Relaxed structures: AgMg(110) on Ta-ended Ta2N(10−11) (ε-Fe2N structure)

The metal film is strained to fit the substrate, and the learned potential PET-MAD placed it. DFT then relaxed the substrate's upper half and the film's two nearest planes, with the rest of the film rigid.

The interface (28 Ag, 28 Mg, 27 N and 54 Ta atoms), relaxed in r2SCAN+rVV10:
137
Lattice="3.3552 9.8264 0 -9.1474 4.9132 0 0 0 29.3376" pbc="T T F"
N -6.467 6.242 5.5
N 0.75 6.242 5.5
N -1.181 11.155 5.5
Ta -4.422 5.923 5.64
Ta -6.352 10.836 5.64
Ta 0.864 10.836 5.64
N -2.792 4.616 6.042
Ta -8.519 6.143 5.957
Ta -1.303 6.143 5.957
N -4.723 9.529 6.042
N 2.494 9.529 6.042
Ta -3.233 11.056 5.957
Ta -4.347 3.144 6.505
Ta -6.277 8.058 6.505
Ta 0.939 8.058 6.505
N 0.734 3.155 6.614
N -1.196 8.068 6.614
N -3.127 12.981 6.614
Ta -1.4 3.26 6.89
Ta -3.331 8.173 6.89
Ta -5.261 13.086 6.89
Ta -6.384 5.086 7.452
Ta 0.833 5.086 7.452
Ta -1.098 9.999 7.452
Ta -3.265 5.369 8.083
Ta -5.196 10.282 8.083
Ta 2.021 10.282 8.083
Ta -8.202 7.189 8.646
Ta -0.985 7.189 8.646
Ta -2.916 12.102 8.646
N -1.193 2.412 8.883
N -3.124 7.325 8.883
N -5.054 12.238 8.883
Ta -3.318 2.492 9.107
Ta -5.249 7.405 9.107
Ta 1.968 7.405 9.107
N -6.71 5.871 9.438
N 0.506 5.871 9.438
N -1.424 10.784 9.438
Ta -0.965 4.348 9.728
Ta -2.895 9.261 9.728
Ta -4.826 14.174 9.728
N -3.102 4.453 9.996
N -5.033 9.366 9.996
N 2.184 9.366 9.996
Ta -7.176 9.479 10.247
Ta 0.036 9.478 10.246
Ta -5.254 4.558 10.252
Ta -0.958 1.518 10.903
Ta -2.895 6.423 10.869
Ta -4.806 11.349 10.896
Ta -7.183 6.667 11.349
Ta 0.04 6.666 11.341
Ta -1.902 11.576 11.355
Ta -2.913 3.57 11.938
Ta -4.844 8.504 11.925
Ta 2.352 8.492 11.921
N -5.09 3.702 12.227
N -7 8.627 12.233
N 0.198 8.611 12.233
Ta 0.021 3.816 12.533
Ta -1.938 8.757 12.509
Ta -3.874 13.649 12.561
N -3.367 7.139 12.773
N -5.302 12.059 12.847
N -1.438 2.254 12.857
Ta -4.878 5.669 13.067
Ta -6.831 10.614 13.064
Ta 0.413 10.568 13.092
N -6.973 5.809 13.287
N 0.226 5.795 13.28
N -1.71 10.673 13.332
Ta -1.832 5.829 13.596
Ta 0.129 1.031 13.703
Ta -3.764 10.785 13.736
Ta -4.826 2.766 14.083
Ta -6.651 7.725 14.12
Ta 0.409 7.699 14.14
Ta -6.036 13.054 14.544
Ta -2.088 3.174 14.643
Ta -3.868 7.988 14.588
Ag 0.406 4.632 15.585
Ag -6.671 4.752 15.595
Ag -3.898 5.004 15.825
Ag -5.83 9.952 15.789
Mg 1.405 10.391 15.859
Mg -1.739 6.559 16.442
Mg 0.589 2.119 16.474
Mg -4.06 12.078 16.534
Ag -0.476 8.874 16.653
Ag -3.101 9.604 16.695
Mg 1.529 6.924 16.822
Mg -5.411 7.135 16.843
Mg -1.038 11.875 16.841
Ag -5.72 14.199 17.054
Mg -1.725 3.939 17.991
Mg 1.385 4.296 18.772
Mg -4.732 4.319 18.909
Ag -3.215 6.642 18.882
Ag -0.257 6.583 19.029
Mg 1.484 9.128 19.026
Mg -4.668 9.227 19.008
Ag -6.02 11.655 19.016
Ag -0.221 1.706 19.086
Mg -1.601 9.147 19.103
Ag -2.963 11.601 19.06
Ag -3.222 1.747 19.188
Mg -7.741 4.243 19.221
Ag -6.345 6.716 19.234
Mg -1.76 2.134 21.415
Ag -6.333 4.591 21.415
Ag -3.24 4.591 21.415
Ag -0.148 4.591 21.415
Mg -7.814 7.047 21.415
Mg -4.721 7.047 21.415
Mg -1.628 7.047 21.415
Mg 1.464 7.047 21.415
Ag -6.202 9.504 21.415
Ag -3.109 9.504 21.415
Ag -0.016 9.504 21.415
Ag 3.076 9.504 21.415
Mg -4.59 11.96 21.415
Mg -1.497 11.96 21.415
Ag -3.306 2.134 23.739
Ag -0.213 2.134 23.739
Mg -7.88 4.591 23.739
Mg -4.787 4.591 23.739
Mg -1.694 4.591 23.739
Mg 1.399 4.591 23.739
Ag -6.268 7.047 23.739
Ag -3.175 7.047 23.739
Ag -0.082 7.047 23.739
Mg -4.656 9.504 23.739
Mg -1.563 9.504 23.739
Mg 1.53 9.504 23.739
Ag -6.136 11.96 23.739
Ag -3.044 11.96 23.739

The substrate's slab alone (27 N and 54 Ta atoms), relaxed in r2SCAN+rVV10:
81
Lattice="3.3552 9.8264 0 -9.1474 4.9132 0 0 0 29.3376" pbc="T T F"
N -6.467 6.242 5.5
N 0.75 6.242 5.5
N -1.181 11.155 5.5
Ta -4.422 5.923 5.64
Ta -6.352 10.836 5.64
Ta 0.864 10.836 5.64
N -2.792 4.616 6.042
Ta -8.519 6.143 5.957
Ta -1.303 6.143 5.957
N -4.723 9.529 6.042
N 2.494 9.529 6.042
Ta -3.233 11.056 5.957
Ta -4.347 3.144 6.505
Ta -6.277 8.058 6.505
Ta 0.939 8.058 6.505
N 0.734 3.155 6.614
N -1.196 8.068 6.614
N -3.127 12.981 6.614
Ta -1.4 3.26 6.89
Ta -3.331 8.173 6.89
Ta -5.261 13.086 6.89
Ta -6.384 5.086 7.452
Ta 0.833 5.086 7.452
Ta -1.098 9.999 7.452
Ta -3.265 5.369 8.083
Ta -5.196 10.282 8.083
Ta 2.021 10.282 8.083
Ta -8.202 7.189 8.646
Ta -0.985 7.189 8.646
Ta -2.916 12.102 8.646
N -1.193 2.412 8.883
N -3.124 7.325 8.883
N -5.054 12.238 8.883
Ta -3.318 2.492 9.107
Ta -5.249 7.405 9.107
Ta 1.968 7.405 9.107
N -6.71 5.871 9.438
N 0.506 5.871 9.438
N -1.424 10.784 9.438
Ta -0.965 4.348 9.728
Ta -2.895 9.261 9.728
Ta -4.826 14.174 9.728
N -3.102 4.453 9.996
N -5.033 9.366 9.996
N 2.184 9.366 9.996
Ta -5.258 4.553 10.261
Ta -7.18 9.468 10.255
Ta 0.034 9.469 10.252
Ta -0.973 1.523 10.887
Ta -2.902 6.425 10.873
Ta -4.831 11.351 10.894
Ta 0.06 6.652 11.346
Ta -1.881 11.567 11.349
Ta -7.153 6.656 11.352
Ta -2.901 3.581 11.918
Ta -4.824 8.497 11.913
Ta 2.389 8.519 11.919
N -5.048 3.696 12.211
N -6.969 8.62 12.219
N 0.246 8.614 12.2
Ta -1.897 8.723 12.549
Ta 0.034 3.818 12.579
Ta -3.833 13.647 12.616
N -3.352 7.165 12.825
N -1.424 2.26 12.89
N -5.289 12.088 12.917
Ta -6.796 10.625 13.038
Ta -4.835 5.685 13.073
Ta 0.451 10.597 13.069
N -6.926 5.782 13.424
N 0.268 5.753 13.419
N -1.66 10.65 13.41
Ta 0.168 0.998 13.543
Ta -1.795 5.884 13.542
Ta -3.735 10.752 13.535
Ta -4.779 2.756 14.036
Ta 0.49 7.693 14.041
Ta -6.64 7.718 14.055
Ta -2.186 3.314 14.539
Ta -6.08 13.184 14.535
Ta -3.993 8.122 14.557

The strained film alone (28 Ag and 28 Mg atoms), relaxed in r2SCAN+rVV10:
56
Lattice="3.3552 9.8264 0 -9.1474 4.9132 0 0 0 29.3376" pbc="T T F"
Mg -1.763 2.029 16.593
Mg -7.814 6.933 16.61
Mg -1.633 6.938 16.608
Mg -4.719 6.95 16.59
Mg 1.464 6.951 16.606
Mg -4.592 11.842 16.617
Mg -1.51 11.845 16.596
Ag -6.319 4.486 16.738
Ag -0.125 4.488 16.749
Ag -3.098 9.387 16.736
Ag -0.025 9.399 16.743
Ag 3.094 9.386 16.739
Ag -3.261 4.486 16.754
Ag -6.203 9.395 16.756
Ag -3.303 1.879 19.016
Ag -0.222 1.878 19.018
Ag -6.262 6.792 19.026
Ag -3.18 6.791 19.03
Ag -0.087 6.785 19.024
Ag -6.137 11.706 19.029
Ag -3.042 11.705 19.028
Mg -4.784 4.349 19.06
Mg 1.397 4.347 19.062
Mg -7.878 4.355 19.058
Mg -1.692 4.357 19.058
Mg -4.653 9.267 19.052
Mg -1.558 9.265 19.061
Mg 1.537 9.265 19.058
Mg -1.76 2.134 21.415
Ag -6.333 4.591 21.415
Ag -3.24 4.591 21.415
Ag -0.148 4.591 21.415
Mg -7.814 7.047 21.415
Mg -4.721 7.047 21.415
Mg -1.628 7.047 21.415
Mg 1.464 7.047 21.415
Ag -6.202 9.504 21.415
Ag -3.109 9.504 21.415
Ag -0.016 9.504 21.415
Ag 3.076 9.504 21.415
Mg -4.59 11.96 21.415
Mg -1.497 11.96 21.415
Ag -3.306 2.134 23.739
Ag -0.213 2.134 23.739
Mg -7.88 4.591 23.739
Mg -4.787 4.591 23.739
Mg -1.694 4.591 23.739
Mg 1.399 4.591 23.739
Ag -6.268 7.047 23.739
Ag -3.175 7.047 23.739
Ag -0.082 7.047 23.739
Mg -4.656 9.504 23.739
Mg -1.563 9.504 23.739
Mg 1.53 9.504 23.739
Ag -6.136 11.96 23.739
Ag -3.044 11.96 23.739

The substrate's slab alone (27 N and 54 Ta atoms), relaxed in r2SCAN+rVV10:
81
Lattice="3.3552 9.8264 0 -9.1474 4.9132 0 0 0 29.3376" pbc="T T F"
N -6.467 6.242 5.5
N 0.75 6.242 5.5
N -1.181 11.155 5.5
Ta -4.422 5.923 5.64
Ta -6.352 10.836 5.64
Ta 0.864 10.836 5.64
N -2.792 4.616 6.042
Ta -8.519 6.143 5.957
Ta -1.303 6.143 5.957
N -4.723 9.529 6.042
N 2.494 9.529 6.042
Ta -3.233 11.056 5.957
Ta -4.347 3.144 6.505
Ta -6.277 8.058 6.505
Ta 0.939 8.058 6.505
N 0.734 3.155 6.614
N -1.196 8.068 6.614
N -3.127 12.981 6.614
Ta -1.4 3.26 6.89
Ta -3.331 8.173 6.89
Ta -5.261 13.086 6.89
Ta -6.384 5.086 7.452
Ta 0.833 5.086 7.452
Ta -1.098 9.999 7.452
Ta -3.265 5.369 8.083
Ta -5.196 10.282 8.083
Ta 2.021 10.282 8.083
Ta -8.202 7.189 8.646
Ta -0.985 7.189 8.646
Ta -2.916 12.102 8.646
N -1.193 2.412 8.883
N -3.124 7.325 8.883
N -5.054 12.238 8.883
Ta -3.318 2.492 9.107
Ta -5.249 7.405 9.107
Ta 1.968 7.405 9.107
N -6.71 5.871 9.438
N 0.506 5.871 9.438
N -1.424 10.784 9.438
Ta -0.965 4.348 9.728
Ta -2.895 9.261 9.728
Ta -4.826 14.174 9.728
N -3.102 4.453 9.996
N -5.033 9.366 9.996
N 2.184 9.366 9.996
Ta -5.256 4.552 10.254
Ta -7.187 9.465 10.254
Ta 0.03 9.465 10.254
Ta -0.971 1.52 10.885
Ta -2.902 6.433 10.885
Ta -4.833 11.346 10.885
Ta -7.155 6.653 11.349
Ta 0.062 6.653 11.349
Ta -1.869 11.566 11.349
Ta -2.893 3.589 11.917
Ta -4.823 8.503 11.917
Ta 2.393 8.502 11.917
N -5.038 3.702 12.208
N -6.968 8.615 12.208
N 0.248 8.615 12.208
Ta 0.037 3.815 12.582
Ta -1.893 8.729 12.582
Ta -3.824 13.642 12.582
N -1.418 2.256 12.878
N -3.349 7.17 12.878
N -5.28 12.083 12.878
Ta -4.84 5.694 13.057
Ta -6.771 10.607 13.057
Ta 0.446 10.607 13.057
N -6.934 5.758 13.414
N 0.283 5.758 13.414
N -1.648 10.671 13.414
Ta 0.151 0.963 13.544
Ta -1.78 5.876 13.544
Ta -3.711 10.789 13.544
Ta -4.76 2.781 14.043
Ta -6.691 7.694 14.043
Ta 0.526 7.694 14.043
Ta -2.149 3.293 14.543
Ta -4.079 8.206 14.543
Ta -6.01 13.119 14.543

The strained film alone (28 Ag and 28 Mg atoms), relaxed in r2SCAN+rVV10:
56
Lattice="3.3552 9.8264 0 -9.1474 4.9132 0 0 0 29.3376" pbc="T T F"
Mg -1.741 2.178 16.344
Mg -7.796 7.091 16.344
Mg -4.703 7.091 16.344
Mg -1.61 7.091 16.344
Mg 1.483 7.091 16.344
Mg -4.572 12.004 16.344
Mg -1.479 12.004 16.344
Ag -6.314 4.635 16.459
Ag -3.221 4.635 16.459
Ag -0.128 4.635 16.459
Ag -6.182 9.548 16.459
Ag -3.09 9.548 16.459
Ag 0.003 9.548 16.459
Ag 3.096 9.548 16.459
Ag -3.289 2.172 18.747
Ag -0.196 2.172 18.747
Ag -6.251 7.085 18.747
Ag -3.158 7.085 18.747
Ag -0.065 7.085 18.747
Ag -6.12 11.999 18.747
Ag -3.027 11.999 18.747
Mg -7.861 4.63 18.79
Mg -4.769 4.63 18.79
Mg -1.676 4.63 18.79
Mg 1.417 4.63 18.79
Mg -4.638 9.543 18.79
Mg -1.545 9.543 18.79
Mg 1.548 9.543 18.79
Mg -1.742 2.175 21.172
Ag -6.315 4.632 21.172
Ag -3.222 4.632 21.172
Ag -0.13 4.632 21.172
Mg -7.796 7.089 21.172
Mg -4.703 7.089 21.172
Mg -1.61 7.089 21.172
Mg 1.483 7.089 21.172
Ag -6.184 9.545 21.172
Ag -3.091 9.545 21.172
Ag 0.002 9.545 21.172
Ag 3.095 9.545 21.172
Mg -4.572 12.002 21.172
Mg -1.479 12.002 21.172
Ag -3.288 2.175 23.496
Ag -0.195 2.175 23.496
Mg -7.862 4.632 23.496
Mg -4.769 4.632 23.496
Mg -1.676 4.632 23.496
Mg 1.417 4.632 23.496
Ag -6.25 7.089 23.496
Ag -3.157 7.089 23.496
Ag -0.064 7.089 23.496
Mg -4.638 9.545 23.496
Mg -1.545 9.545 23.496
Mg 1.548 9.545 23.496
Ag -6.118 12.002 23.496
Ag -3.026 12.002 23.496
